Relaxed surfaces of InTe2Ta7 (P4/mmm)

Miller indices refer to the conventional cell with roughly a = 3.4 Å, c = 19.0 Å. A slab's termination, or an adsorbate's site, needn't be the most stable one. Unless it was free, the lattice is the bulk crystal's, which may come from another functional.

A (001) slab (1 In, 7 Ta and 2 Te atoms), relaxed in r2SCAN+rVV10 with the first 5 atoms held:
10
Lattice="3.382 0 0 0 3.382 0 0 0 30.7736" pbc="T T F"
Ta 1.691 1.691 12.263
Ta 0 0 13.829
Ta 1.691 1.691 15.412
Ta 0 0 17.016
Ta 1.691 1.691 18.62
In 0 0 7.549
Te 0 0 10.692
Ta 0 0 20.205
Ta 1.691 1.691 21.748
Te 0 0 23.322

A (110) slab (5 In, 35 Ta and 10 Te atoms), relaxed in r2SCAN+rVV10:
50
Lattice="4.7828 0 0 0 19.1317 0 0 0 24.4656" pbc="T T F"
Te 0 3.928 6.601
Te 0 15.204 6.601
Ta 2.391 5.055 7.546
Ta 2.391 14.076 7.546
Ta 0 6.571 7.616
Ta 0 12.561 7.616
Ta 2.391 8.003 7.737
Ta 0 9.566 7.734
Ta 2.391 11.129 7.737
In 0 0 8.646
Te 2.391 3.137 9.651
Ta 0 4.706 9.712
Ta 0 14.426 9.712
Te 2.391 15.994 9.651
Ta 2.391 6.311 9.923
Ta 2.391 12.821 9.923
Ta 0 7.937 10.005
Ta 2.391 9.566 10.013
Ta 0 11.195 10.005
In 2.391 0 10.483
In 0 0 12.233
Te 0 3.186 12.233
Ta 2.391 4.63 12.233
Ta 0 6.213 12.233
Ta 2.391 7.844 12.233
Ta 0 9.566 12.233
Ta 2.391 11.288 12.233
Ta 0 12.919 12.233
Ta 2.391 14.501 12.233
Te 0 15.946 12.233
In 2.391 0 13.982
Ta 2.391 6.311 14.543
Ta 0 7.937 14.461
Ta 2.391 9.566 14.452
Ta 0 11.195 14.461
Ta 2.391 12.821 14.543
Te 2.391 3.137 14.815
Ta 0 4.706 14.754
Ta 0 14.426 14.754
Te 2.391 15.994 14.815
In 0 0 15.82
Ta 2.391 8.003 16.728
Ta 0 9.566 16.732
Ta 2.391 11.129 16.728
Ta 0 6.571 16.85
Ta 0 12.561 16.85
Ta 2.391 5.055 16.919
Ta 2.391 14.076 16.919
Te 0 3.928 17.865
Te 0 15.204 17.865

A (112) slab (5 In, 35 Ta and 10 Te atoms), relaxed in r2SCAN+rVV10 with the first 18 atoms held:
50
Lattice="4.7828 0 0 0 19.7205 0 0 0 27.2397" pbc="T T F"
Ta 0 10.256 11.689
Te 0 2.001 12.09
Ta 2.391 11.792 12.073
Ta 2.391 3.51 12.467
Ta 0 13.311 12.452
Ta 0 5.029 12.847
Te 2.391 14.82 12.83
Ta 2.391 6.564 13.231
Ta 0 8.12 13.62
In 2.391 17.98 13.62
Ta 2.391 9.676 14.009
Te 2.391 1.421 14.41
Ta 0 11.212 14.393
Ta 0 2.93 14.787
Ta 2.391 12.731 14.772
Te 0 14.24 15.15
Ta 2.391 4.449 15.167
Ta 0 5.984 15.551
Te 0 4.068 6.746
Ta 2.391 4.904 7.945
Ta 0 6.357 8.369
Ta 2.391 7.736 8.797
Ta 0 9.267 9.124
Ta 2.391 10.788 9.531
Te 2.391 2.585 9.584
Te 0 15.072 9.643
Ta 0 12.234 9.799
Ta 0 4.113 10.036
In 2.391 18.731 10.146
Ta 2.391 13.711 10.197
Ta 2.391 5.608 10.568
Ta 0 7.158 11.009
Ta 2.391 8.697 11.383
In 0 18.414 11.886
In 0 17.547 15.353
Ta 2.391 7.543 15.857
Ta 0 9.082 16.231
Ta 2.391 10.632 16.672
Ta 2.391 2.53 17.043
In 2.391 17.23 17.093
Ta 0 12.128 17.203
Ta 0 4.007 17.44
Te 0 1.169 17.597
Ta 2.391 5.453 17.708
Te 2.391 13.655 17.656
Ta 0 6.974 18.115
Ta 2.391 8.505 18.443
Ta 0 9.883 18.871
Ta 2.391 11.337 19.295
Te 0 12.172 20.494

A (112) slab (8 In, 56 Ta and 16 Te atoms), relaxed in r2SCAN+rVV10 with the first 18 atoms held:
80
Lattice="4.7828 0 0 0 19.7205 0 0 0 34.1997" pbc="T T F"
Te 0 14.24 15.15
Ta 2.391 4.449 15.167
Ta 0 5.984 15.551
Ta 2.391 7.54 15.94
In 0 17.401 15.94
Ta 0 9.096 16.329
Te 0 0.841 16.73
Ta 2.391 10.632 16.713
Ta 2.391 2.35 17.107
Ta 0 12.151 17.092
Ta 0 3.869 17.487
Te 2.391 13.66 17.47
Ta 2.391 5.404 17.871
Ta 0 6.96 18.26
In 2.391 16.821 18.26
Ta 2.391 8.516 18.649
Ta 0 10.052 19.033
Te 2.391 0.261 19.05
Te 0 4.217 6.66
Ta 2.391 5.001 7.897
Ta 0 6.407 8.418
Ta 2.391 7.764 8.881
Ta 0 9.238 9.273
Te 2.391 2.636 9.435
Te 0 14.913 9.395
Ta 2.391 10.72 9.636
Ta 0 12.135 9.861
Ta 0 4.115 9.968
Ta 2.391 13.627 10.12
Ta 2.391 5.585 10.571
In 2.391 17.727 10.622
Ta 0 7.106 11.094
Ta 2.391 8.656 11.522
Te 0 1.937 11.944
Ta 0 10.225 11.876
Ta 2.391 11.805 12.151
Ta 0 13.4 12.314
Ta 2.391 3.439 12.354
In 0 18.331 12.386
Te 2.391 14.969 12.616
Ta 0 4.94 12.822
Ta 2.391 6.479 13.278
Ta 0 8.1 13.708
Ta 2.391 9.723 14.092
In 2.391 17.96 14.168
Te 2.391 1.432 14.376
Ta 0 11.28 14.425
Ta 0 2.924 14.737
Ta 2.391 12.82 14.733
Ta 0 1.68 19.467
Ta 2.391 11.577 19.462
Ta 2.391 3.22 19.775
Te 0 13.068 19.824
In 0 16.261 20.031
Ta 0 4.778 20.107
Ta 2.391 6.4 20.491
Ta 0 8.022 20.922
Ta 2.391 9.56 21.378
Te 0 19.252 21.584
Ta 0 11.062 21.846
In 2.391 15.89 21.814
Ta 2.391 1.101 21.886
Ta 0 2.695 22.049
Ta 2.391 4.276 22.323
Te 2.391 12.563 22.256
Ta 0 5.844 22.678
Ta 2.391 7.395 23.105
Ta 0 8.916 23.629
In 0 16.494 23.578
Ta 0 0.874 24.08
Ta 2.391 10.386 24.232
Ta 2.391 2.365 24.338
Ta 0 3.78 24.564
Te 0 11.865 24.765
Te 2.391 19.308 24.805
Ta 2.391 5.262 24.927
Ta 0 6.737 25.319
Ta 2.391 8.093 25.781
Ta 0 9.5 26.302
Te 2.391 10.283 27.54

A (111) slab (5 In, 35 Ta and 10 Te atoms), relaxed in r2SCAN+rVV10 with the first 17 atoms held:
50
Lattice="4.7828 0 0 2.3914 19.2806 0 0 0 26.3606" pbc="T T F"
Ta 4.783 10.787 11.208
Ta 2.391 12.357 11.405
Ta 4.783 13.911 11.599
Te 2.391 15.454 11.792
In 2.391 18.687 12.196
Te 4.783 2.64 12.6
Ta 2.391 4.183 12.793
Ta 4.783 5.737 12.987
Ta 2.391 7.307 13.183
Ta 4.783 8.899 13.382
Ta 2.391 10.49 13.581
Ta 4.783 12.061 13.778
Ta 2.391 13.615 13.972
Te 4.783 15.158 14.165
In 4.783 18.391 14.569
Te 2.391 2.343 14.973
Ta 4.783 3.886 15.166
Te 4.783 3.977 7.108
Ta 2.391 5.003 8.157
Ta 4.783 6.505 8.379
Ta 2.391 7.925 8.639
Te 4.783 15.344 8.636
Ta 4.783 9.493 8.779
In 4.783 0.416 8.919
Ta 2.391 11.058 8.999
Ta 4.783 12.524 9.095
Ta 2.391 14.036 9.313
Te 2.391 2.905 10.058
Ta 4.783 4.479 10.29
In 4.783 18.617 10.468
Ta 2.391 6.038 10.66
Ta 4.783 7.628 10.899
Ta 2.391 9.201 11.085
Ta 2.391 5.462 15.294
Ta 4.783 7.05 15.459
Ta 2.391 8.617 15.655
Ta 4.783 10.192 15.845
Ta 2.391 11.772 16.105
In 2.391 18.242 16.295
Ta 4.783 13.323 16.465
Te 2.391 14.906 16.723
Ta 2.391 3.814 17.417
Ta 4.783 5.326 17.617
Ta 2.391 6.765 17.716
Ta 4.783 8.319 17.93
Te 4.783 2.519 18.102
Ta 2.391 9.876 18.112
Ta 4.783 11.292 18.38
Ta 2.391 12.791 18.618
Te 4.783 13.766 19.707

A (111) slab (10 In, 70 Ta and 20 Te atoms), relaxed in r2SCAN+rVV10 with the first 38 atoms held:
100
Lattice="9.5656 0 0 2.3914 19.2806 0 0 0 26.7647" pbc="T T F"
Ta 4.783 10.787 11.208
Ta 9.566 10.787 11.208
Ta 2.391 12.357 11.405
Ta 7.174 12.357 11.405
Ta 4.783 13.911 11.599
Ta 9.566 13.911 11.599
Te 2.391 15.454 11.792
Te 7.174 15.454 11.792
In 2.391 18.687 12.196
In 7.174 18.687 12.196
Te 4.783 2.64 12.6
Te 9.566 2.64 12.6
Ta 2.391 4.183 12.793
Ta 7.174 4.183 12.793
Ta 4.783 5.737 12.987
Ta 9.566 5.737 12.987
Ta 2.391 7.307 13.183
Ta 7.174 7.307 13.183
Ta 4.783 8.899 13.382
Ta 9.566 8.899 13.382
Ta 2.391 10.49 13.581
Ta 7.174 10.49 13.581
Ta 4.783 12.061 13.778
Ta 9.566 12.061 13.778
Ta 2.391 13.615 13.972
Ta 7.174 13.615 13.972
Te 4.783 15.158 14.165
Te 9.566 15.158 14.165
In 4.783 18.391 14.569
In 9.566 18.391 14.569
Te 2.391 2.343 14.973
Te 7.174 2.343 14.973
Ta 4.783 3.886 15.166
Ta 9.566 3.886 15.166
Ta 2.391 5.44 15.36
Ta 7.174 5.44 15.36
Ta 4.783 7.011 15.556
Ta 9.566 7.011 15.556
Te 4.781 4.04 7.049
Te 9.564 3.963 7.126
Ta 2.395 5.005 8.152
Ta 7.168 5.002 8.155
Ta 4.783 6.514 8.379
Ta 9.564 6.496 8.386
Ta 2.391 7.922 8.642
Ta 7.174 7.923 8.642
Te 9.567 15.335 8.639
Te 4.781 15.342 8.651
Ta 4.784 9.493 8.784
Ta 9.565 9.486 8.787
In 9.536 0.472 8.963
Ta 2.391 11.055 9.001
Ta 7.175 11.058 9.001
Ta 4.784 12.521 9.093
Ta 9.564 12.518 9.09
Ta 2.39 14.032 9.314
Ta 7.175 14.036 9.315
Te 2.402 2.9 10.053
Te 7.167 2.894 10.054
Ta 4.785 4.496 10.295
Ta 9.565 4.458 10.295
In 4.838 18.71 10.475
In 9.497 18.674 10.462
Ta 2.394 6.035 10.661
Ta 7.172 6.035 10.661
Ta 4.783 7.628 10.907
Ta 9.566 7.622 10.904
Ta 2.392 9.2 11.087
Ta 7.175 9.201 11.088
Ta 2.391 8.597 15.677
Ta 7.174 8.597 15.677
Ta 4.783 10.176 15.861
Ta 9.565 10.169 15.858
Ta 2.389 11.763 16.104
Ta 7.177 11.763 16.103
In 2.336 18.368 16.29
In 7.243 18.404 16.303
Ta 4.784 13.339 16.47
Ta 9.563 13.301 16.469
Te 2.381 14.898 16.711
Te 7.181 14.904 16.71
Ta 7.173 3.761 17.45
Ta 2.393 3.766 17.45
Ta 4.784 5.28 17.675
Ta 9.564 5.277 17.672
Ta 2.392 6.742 17.764
Ta 7.174 6.739 17.763
In 4.813 17.325 17.802
Ta 4.784 8.311 17.978
Ta 9.565 8.304 17.981
Te 4.782 2.463 18.126
Te 9.567 2.456 18.113
Ta 2.392 9.875 18.123
Ta 7.175 9.875 18.122
Ta 4.785 11.302 18.378
Ta 9.565 11.283 18.386
Ta 2.388 12.792 18.612
Ta 7.181 12.796 18.61
Te 4.784 13.835 19.639
Te 9.567 13.757 19.716
